Relaxed structures from a DFT study of an O vacancy near the interface of amorphous HfO2 on amorphous InGaZn4O7

They can include metastable forms and reference structures, such as a clean host or a free molecule. Learned potentials proposed many of the starting structures, and made any amorphous part.

A periodic cell (Ga22Hf80In22O313Zn88, charge +1, net moment 1 μB), relaxed in HSE06:
525
Lattice="11 11 0 -11 11 0 0 0 26.5684" pbc="T T T"
O -6.62 8.602 0.099
O 4.369 8.599 0.13
O -0.072 7.11 0.54
O -0.062 18.111 0.533
O 2.929 6.461 0.644
O 2.942 17.462 0.629
In 1.511 13.497 0.841
In 1.481 2.499 0.854
O -4.246 8.958 0.915
O 6.753 8.957 0.919
O -1.293 9.496 0.866
O -1.294 20.491 0.866
Zn 0.165 10.779 1.046
Zn -3.665 7.097 1.115
Zn -3.673 18.093 1.1
Zn 0.149 21.784 1.058
O -4.837 5.541 1.315
O -4.845 16.537 1.307
Zn -8.138 8.362 1.424
Zn 2.848 8.36 1.449
O -9.132 9.965 1.443
Zn -5.112 12.777 1.424
Zn 5.905 12.779 1.427
O 1.292 15.461 1.429
O 1.275 4.457 1.475
O 1.846 9.951 1.532
O -5.851 10.965 1.503
O 5.157 10.967 1.523
In -3.027 10.493 1.568
In 7.974 10.494 1.567
O -0.129 1.573 2.019
Zn 4.41 6.017 1.971
O -0.115 12.58 1.993
Zn 4.417 17.029 1.962
Zn -0.83 7.917 2.186
Zn 3.317 11.047 2.182
Zn -7.686 11.055 2.172
Zn -0.83 18.912 2.172
O -3.177 12.422 2.26
O 7.825 12.418 2.278
Zn -5.474 9.144 2.512
Zn 5.525 9.142 2.524
O -8.372 12.86 2.477
O 2.643 12.858 2.464
O -5.607 14.219 2.577
O 5.416 14.211 2.597
O -2.101 4.112 2.676
Zn -4.08 4.363 2.701
Ga -1.688 13.346 2.734
O -2.104 15.105 2.653
Zn -4.085 15.349 2.683
Ga -1.695 2.351 2.759
O -2.569 7.229 2.78
O -2.571 18.227 2.764
O -6.785 7.804 2.861
O 4.217 7.798 2.869
Zn 1.474 5.157 3.222
Zn 1.478 16.164 3.177
O 3.455 5.409 3.613
O -3.951 9.945 3.571
O 7.045 9.949 3.574
O 3.457 16.409 3.587
O 0.12 17.503 3.636
Zn 0.986 1.842 3.727
O 0.118 6.498 3.659
Zn 0.989 12.832 3.709
In -7.256 14.199 3.744
In 3.746 14.21 3.733
O -0.742 9.156 3.92
O -0.746 20.162 3.912
O -7.014 10.573 4.019
O 3.995 10.558 4.027
In -1.946 5.685 4.121
In -1.947 16.678 4.09
O 1.737 3.519 4.443
Zn -2.791 8.647 4.414
Zn 8.21 8.639 4.382
Zn -5.215 11.201 4.42
Zn 5.785 11.233 4.405
O 1.727 14.523 4.399
O -1.041 1.874 4.496
O -1.037 12.862 4.474
O -3.898 4.868 4.621
Ga 3.615 7.038 4.599
O 2.187 8.34 4.604
O -3.897 15.859 4.602
Ga 3.607 18.028 4.601
O 2.188 19.351 4.576
Zn -0.867 10.928 4.724
Zn 10.134 10.936 4.717
Ga 0.399 7.94 4.78
Ga 0.405 18.944 4.761
O -5.965 13.066 5.042
O -9.724 11.296 5.096
O 1.282 11.295 5.098
O 5.014 13.075 5.051
Ga -8.265 10.023 5.178
Ga 2.739 10.018 5.184
Zn -4.616 14.355 5.49
Zn 6.377 14.359 5.499
O -2.717 18.175 5.641
O -2.71 7.178 5.668
O -5.95 7.38 5.687
O 5.058 7.389 5.679
O -0.944 15.941 5.824
Zn 1.06 4.665 5.927
O -0.94 4.944 5.858
Zn 1.058 15.673 5.873
Zn -4.474 17.138 6.041
Zn -1.423 3.048 6.101
Zn -4.47 6.144 6.068
O -2.087 10.411 6.13
O 8.912 10.439 6.13
Zn -1.421 14.041 6.076
O 2.393 17.078 6.208
O 2.388 6.077 6.277
O -4.988 10.824 6.407
O 6.013 10.863 6.397
O 0.084 7.922 6.587
O 0.099 18.932 6.571
Ga 1.211 1.324 6.659
Zn 5.371 8.987 6.722
Ga 1.197 12.329 6.653
O -3.214 13.402 6.743
Zn -5.67 8.943 6.811
Zn -6.299 12.305 6.781
Zn 4.678 12.328 6.794
O 7.776 13.422 6.757
O 0.471 2.962 6.936
O -7.732 9.48 6.899
O 3.301 9.497 6.902
O 0.479 13.978 6.9
O -5.605 15.525 6.897
O 5.377 15.5 6.899
Ga -3.312 11.486 6.959
Ga 7.688 11.517 6.954
In -1.523 6.545 7.316
In -1.518 17.547 7.269
Zn -0.819 20.558 7.341
Zn -0.812 9.552 7.378
O -8.116 12.113 7.4
O 2.858 12.124 7.426
Zn 3.727 16.316 7.445
Zn 3.725 5.292 7.482
Zn 2.032 18.671 7.529
Zn 1.983 7.647 7.568
O 0.184 0.235 7.738
O 0.133 11.278 7.732
O -3.345 5.519 7.989
O -3.306 16.497 7.986
O 6.359 8.337 8.324
O -4.704 8.331 8.411
In -4.361 14.64 8.404
In 6.594 14.667 8.435
Ga -8.316 10.449 8.499
Ga 2.669 10.457 8.486
O -5.723 13.025 8.519
O 5.239 13.03 8.549
Zn 0.655 3.876 8.725
O -0.289 5.574 8.726
Zn 0.679 14.88 8.678
O -0.274 16.576 8.675
O -1.607 19.378 8.738
O -1.597 8.404 8.787
O -3.294 11.247 8.775
O 7.696 11.255 8.768
O 3.524 17.873 8.75
O 2.626 4.149 8.897
O 3.502 6.891 8.857
O 1.474 9.085 8.874
O 2.624 15.152 8.919
O 1.53 20.041 8.927
Zn -7.654 13.359 9.188
Zn 3.325 13.359 9.233
Zn 4.642 8.363 9.408
Ga 0.283 0.914 9.456
Ga 0.263 11.927 9.451
In -4.251 17.459 9.548
In -4.24 6.502 9.579
Zn -6.41 8.315 9.619
O -6.771 10.251 9.631
O 4.206 10.256 9.623
Zn -5.205 11.512 9.609
Zn 5.776 11.509 9.603
O -0.302 2.576 9.82
In 7.711 9.332 9.804
O -8.915 11.792 9.822
O -0.302 13.607 9.787
In -3.262 9.356 9.85
O 2.058 11.77 9.858
O -5.619 15.911 10.038
O 5.38 15.952 10.088
In -0.093 19.913 10.234
In -0.06 8.966 10.32
In 3.329 5.505 10.445
O 10.142 10.863 10.381
Zn 8.25 12.359 10.439
O -3.586 14.131 10.421
O 7.339 14.118 10.423
In 3.333 16.562 10.408
Ga -0.742 16.896 10.376
Ga -0.698 5.94 10.451
O -0.868 10.937 10.458
Zn -2.695 12.363 10.467
O 6.086 8.003 10.799
O -2.553 17.132 10.846
O -2.543 6.14 10.854
O -4.712 8.069 10.913
O -6.923 13.132 11.04
O 0.542 7.135 11.079
O 6.926 10.96 11.124
O 4.003 13.151 11.11
O 0.488 18.106 11.088
O -4.041 11.045 11.155
Zn -5.409 14.35 11.323
Zn 5.531 14.375 11.379
O -7.214 7.358 11.548
O -1.982 8.903 11.544
In 3.36 11.003 11.543
In -7.588 11.059 11.533
O -2.023 19.859 11.493
Zn -2.576 4.291 11.583
Zn -2.561 15.301 11.632
O -0.581 4.561 11.699
Zn -0.257 13.638 11.724
O -0.535 15.578 11.706
Zn -0.242 2.631 11.775
O 1.627 9.799 11.954
O -9.357 9.98 11.976
O 2.304 4.626 12.078
O 3.76 6.905 12.091
O 2.374 15.794 12.146
Zn 2.147 19.167 12.087
Zn 2.082 7.93 12.161
Zn 9.463 10.63 12.218
Zn -1.579 10.649 12.322
O 9.065 12.601 12.297
O -1.89 12.642 12.408
Zn -8.238 13.702 12.416
Zn 2.663 13.745 12.419
Zn -2.72 7.395 12.5
Ga 5.234 7.958 12.482
Ga -5.765 8.062 12.515
Zn -2.573 18.343 12.524
O 4.751 9.731 12.625
O -6.203 9.844 12.65
Zn 0.636 16.827 12.735
O 1.029 1.873 12.987
Zn 0.562 5.439 13.047
Zn 6.4 10.769 12.987
Zn -4.538 10.903 13.027
O 0.954 12.877 12.982
O -5.867 15.005 13.154
O 5.069 14.982 13.23
O -4.5 7.03 13.404
O 6.644 7.117 13.368
O -2.874 4.113 13.509
O 3.644 11.892 13.492
O -7.194 12.029 13.461
Zn 3.461 5.116 13.63
O -2.79 15.293 13.572
Zn 1.101 10.752 13.662
Zn -9.919 10.913 13.691
O 1.534 18.312 13.706
O 1.404 7.098 13.776
O 6.473 12.607 13.806
Ga 8.188 13.293 13.822
Zn 3.396 15.951 13.844
Zn -4.548 16.172 13.803
O -1.168 17.562 13.821
Zn -4.567 5.096 13.918
O -1.49 6.672 13.874
O -4.303 12.737 13.926
Ga -2.609 13.482 13.924
O -0.774 21.004 13.875
O -0.82 9.981 14.001
O -3.833 9.572 14.322
Zn -0.19 19.19 14.345
O 2.948 3.219 14.431
Zn -0.243 8.068 14.352
O 7.207 9.622 14.441
O 2.793 14.131 14.429
O -0.106 4.256 14.609
Zn 4.048 10.24 14.617
Zn -6.897 10.332 14.605
O -6.498 8.197 14.693
Hf 4.705 13.213 14.7
Hf -6.144 13.313 14.685
O 4.527 8.18 14.77
O 2.185 9.638 14.899
Hf 1.118 2.714 14.981
O -8.782 9.826 14.958
Hf 0.911 13.47 15.023
O 9.241 12.531 15.134
O -1.199 13.408 15.193
Hf -1.787 5.231 15.286
Hf 8.795 10.506 15.346
Hf 2.577 7.664 15.441
Hf 2.613 18.773 15.429
O 3.092 5.722 15.461
Hf -4.531 7.817 15.507
Hf -2.25 10.092 15.506
Hf -2.066 16.801 15.521
O 2.957 16.772 15.529
O 0.845 0.886 15.622
O -3.808 5.858 15.577
Hf 6.404 7.914 15.565
O 1.026 11.701 15.56
O -4.077 16.895 15.567
O -6.133 11.727 15.985
O 4.74 11.661 16.041
O -2.424 18.799 16.003
O 4.935 14.749 16.073
O -5.966 14.767 16.122
O -2.888 3.723 16.191
O 0.655 7.868 16.178
O -2.542 8.236 16.168
O 0.661 18.989 16.154
O -3.197 11.627 16.407
O -2.808 15.058 16.378
O 7.515 11.5 16.578
O -0.896 20.888 16.633
O 1.594 14.32 16.748
O 1.768 3.322 16.82
O -0.719 9.901 16.784
Hf 1.342 10.169 16.943
Hf -9.736 10.309 16.866
O -5.632 6.641 16.985
O -5.068 9.164 16.972
O -1.253 5.944 17.055
O 5.286 6.594 17.123
O 5.943 9.1 17.11
Hf 3.319 4.623 17.166
O -8.097 8.8 17.209
O 2.929 8.769 17.18
Hf -2.187 13.291 17.21
Hf 3.253 15.598 17.18
O -1.037 16.966 17.237
Hf 8.668 13.11 17.276
Hf -4.451 4.739 17.364
Hf -4.517 15.76 17.431
Hf -0.804 7.87 17.582
Hf -5.091 11.113 17.631
Hf -0.805 18.974 17.57
Hf 5.834 11.084 17.695
O -9.045 11.712 18.049
O -0.812 3.472 18.076
O 1.895 11.689 18.07
O -0.853 0.995 18.242
Hf -6.509 7.981 18.177
O -0.783 14.523 18.198
O 2.892 6.24 18.339
Hf 4.399 7.917 18.289
O -0.862 12.057 18.259
O -3.772 13.854 18.304
O 7.224 13.932 18.376
O 2.959 17.245 18.355
Hf 0.871 2.286 18.497
Hf 0.867 13.297 18.544
O 4.846 15.331 18.485
O -6.183 15.282 18.56
O 0.343 20.438 18.639
O -3.351 5.821 18.71
O 0.541 9.191 18.711
O -3.36 16.884 18.728
O -2.179 8.65 18.942
O -6.254 9.952 18.893
O -2.257 19.673 18.88
O 4.681 9.915 18.999
O -3.529 11.244 18.957
O 7.492 11.343 19.023
O 2.31 14.82 19.125
O 2.266 3.806 19.209
Hf -1.488 5.075 19.182
O 0.109 6.598 19.153
O -5.902 12.518 19.21
O 5.089 12.516 19.212
Hf -1.522 16.12 19.245
O 0.31 17.953 19.338
Hf -1.673 10.626 19.536
Hf 9.345 10.614 19.56
O -5.38 7.478 19.83
O 5.609 7.439 19.881
Hf 1.765 5.665 20.08
Hf -6.875 14.236 20.133
Hf 4.207 14.276 20.078
Hf 1.825 16.697 20.095
Hf -3.341 7.711 20.301
Hf 7.635 7.732 20.292
Hf -3.861 12.992 20.278
O -2.365 3.629 20.439
Hf 7.212 13.009 20.379
O -2.444 14.681 20.411
Hf 1.065 19.787 20.386
O 0.636 1.971 20.5
Hf -6.647 10.98 20.526
O 0.567 13.077 20.537
O 2.736 7.592 20.594
Hf 1.161 8.936 20.551
O -8.6 10.311 20.553
O 2.394 10.474 20.628
Hf 4.361 11.039 20.583
O -0.106 15.735 20.74
O 2.722 18.556 20.682
O -0.087 4.643 20.758
O 8.998 12.131 20.847
O -2.075 12.159 20.783
O -2.069 6.384 20.936
O -2.052 17.445 20.937
O -0.177 10.422 21.034
O -5.144 14.407 21.117
O 5.889 14.457 21.109
O -0.137 21.335 21.052
O 3.494 4.972 21.196
O -7.677 12.647 21.195
O 3.337 12.764 21.166
O 3.495 15.943 21.203
O -2.674 9.539 21.269
O 8.336 9.521 21.26
O -4.85 11.524 21.406
O 6.15 11.538 21.456
Hf -0.953 2.735 21.571
Hf -1.093 13.761 21.596
Hf -6.317 7.402 21.684
Hf 4.674 7.414 21.711
O -6.285 9.461 21.863
O 4.678 9.475 21.907
Hf -9.425 11.694 21.854
Hf 1.571 11.891 21.879
O -0.081 7.978 22.041
O -0.045 18.981 22.062
O -4.297 7.995 22.159
O 6.685 8.012 22.177
O 1.357 5.945 22.299
O 1.381 16.906 22.333
Hf -0.836 5.876 22.467
Hf -0.814 16.927 22.488
O -5.281 5.895 22.622
O 5.725 5.896 22.637
Hf -4.411 10.05 22.706
O 7.767 13.507 22.676
O -3.148 13.552 22.673
Hf -1.12 9.874 22.844
Hf 9.861 9.859 22.844
Hf 6.552 10.05 22.752
O -0.171 1.15 22.938
O 1.556 9.68 22.936
O 1.666 14.126 22.921
O 1.685 3.25 22.957
O -9.366 9.721 23.002
O -0.196 12.165 22.978
Hf -4.489 15.077 22.965
Hf 6.511 15.084 22.993
Hf 2.899 4.679 23.148
Hf 2.865 15.588 23.138
O -0.747 3.935 23.208
O -0.734 14.962 23.206
O -2.762 5.489 23.444
O 3.513 7.259 23.358
O -2.757 16.496 23.43
O 3.571 18.33 23.372
Hf 1.47 7.676 23.488
O -2.723 10.907 23.543
Hf 1.541 18.701 23.451
O 8.259 10.875 23.558
O -6.42 14.499 23.623
O 4.582 14.479 23.631
O 2.463 11.919 23.74
O -2.187 8.293 23.786
O -8.666 11.993 23.792
O -2.172 19.256 23.769
Hf -3.907 7.094 24.098
Hf 7.085 7.084 24.104
O -5.282 11.615 24.208
O 5.701 11.581 24.241
Hf 0.517 2.452 24.503
O -0.101 6.713 24.47
O -4.947 8.91 24.484
O 6.031 8.891 24.511
Hf 0.444 13.482 24.537
O -0.055 17.726 24.463
O -0.216 9.658 24.726
Hf -3.288 12.503 24.656
Hf 7.735 12.502 24.653
O -0.237 20.674 24.724
Hf -6.957 12.884 24.845
O 2.439 16.663 24.822
Zn -1.883 4.128 24.909
O 2.387 5.698 24.85
Hf 4.061 12.866 24.865
Zn -1.917 15.168 24.899
Hf -9.169 10.419 25.01
Hf 1.835 10.431 24.954
O -3.86 14.581 24.951
O 7.165 14.569 24.978
O -1.478 2.08 25.1
O -1.511 13.119 25.146
O -5.411 6.11 25.237
O 5.566 6.12 25.245
O 2.145 8.432 25.262
O 2.112 19.392 25.279
Hf -7.106 7.142 25.456
Hf 3.871 7.153 25.474
O 2.352 13.904 25.54
O 2.38 2.914 25.589
Hf -1.158 19.101 25.637
O -0.041 4.093 25.74
Hf -1.179 8.109 25.65
O -7.34 11.02 25.734
O -0.062 15.138 25.723
O 3.635 11.026 25.791
O -2.832 7.011 25.905
O -2.822 18.004 25.899
O 0.81 0.878 26.046
O 0.809 11.873 26.013
Hf -5.456 10.172 26.064
Hf 5.53 10.171 26.092
O -3.728 11.361 26.296
O 7.26 11.374 26.309
Zn -5.125 15.398 26.261
Zn 5.897 15.4 26.274
Hf 1.058 5.62 26.424
O -5.902 13.587 26.363
O 5.086 13.604 26.386
Hf 1.081 16.646 26.385
